Relaxed crystal structures

PdSn (Pnma), relaxed in PBE:
{"group": "Pnma", "cell": {"a": 6.235, "b": 3.927, "c": 6.534}, "sites": [["Pd", "4c", 0.0091, 0.25, 0.1895], ["Sn", "4c", 0.1918, 0.25, 0.5903]]}

Pd2Sn (Pnma), relaxed in PBE:
{"group": "Pnma", "cell": {"a": 5.766, "b": 4.356, "c": 8.253}, "sites": [["Pd", "4c", 0.0492, 0.25, 0.7089], ["Pd", "4c", 0.171, 0.25, 0.0608], ["Sn", "4c", 0.7043, 0.25, 0.1116]]}

Pd3Sn (Pm-3m), relaxed in PBE:
{"group": "Pm-3m", "cell": {"a": 4.039}, "sites": [["Sn", "1a", 0, 0, 0], ["Pd", "3c", 0, 0.5, 0.5]]}

Pd3Sn2 (Pnma), relaxed in PBE:
{"group": "Pnma", "cell": {"a": 7.568, "b": 5.669, "c": 8.765}, "sites": [["Pd", "8d", 0.2451, -0.0005, 0.1208], ["Pd", "4c", 0.9102, 0.25, 0.1324], ["Sn", "4c", 0.5595, 0.25, 0.0918], ["Sn", "4c", 0.5941, 0.25, 0.6374]]}

Pd5Sn3 (C2/c), relaxed in PBE:
{"group": "C2/c", "cell": {"a": 13.264, "b": 7.635, "c": 7.234, "beta": 127.43}, "sites": [["Pd", "8f", 0.0744, 0.2594, 0.0001], ["Pd", "4d", 0.25, 0.25, 0.5], ["Pd", "8f", 0.3294, 0.4157, 0.2448], ["Sn", "4e", 0, 0.1111, 0.25], ["Sn", "8f", 0.3487, 0.0659, 0.241]]}

Pd5Sn3 (Pbam), relaxed in PBE:
{"group": "Pbam", "cell": {"a": 5.762, "b": 11.188, "c": 4.383}, "sites": [["Pd", "2c", 0, 0.5, 0], ["Pd", "4g", 0.1099, 0.2397, 0], ["Pd", "4h", 0.3236, 0.3983, 0.5], ["Sn", "2a", 0, 0, 0], ["Sn", "4h", 0.3575, 0.1489, 0.5]]}

Pd5Sn3 (Cmcm), relaxed in PBE:
{"group": "Cmcm", "cell": {"a": 13.206, "b": 7.671, "c": 5.724}, "sites": [["Pd", "4b", 0, 0.5, 0], ["Pd", "8e", 0.1639, 0, 0], ["Pd", "8g", 0.3352, 0.1687, 0.25], ["Sn", "4c", 0, 0.8737, 0.25], ["Sn", "8g", 0.3495, 0.8173, 0.25]]}

Pd2Sn (P-62m), relaxed in PBE:
{"group": "P-62m", "cell": {"a": 7.44, "c": 3.285}, "sites": [["Pd", "3f", 0.2889, 0, 0], ["Pd", "3g", 0.6239, 0, 0.5], ["Sn", "2c", "1/3", "2/3", 0], ["Sn", "1b", 0, 0, 0.5]]}
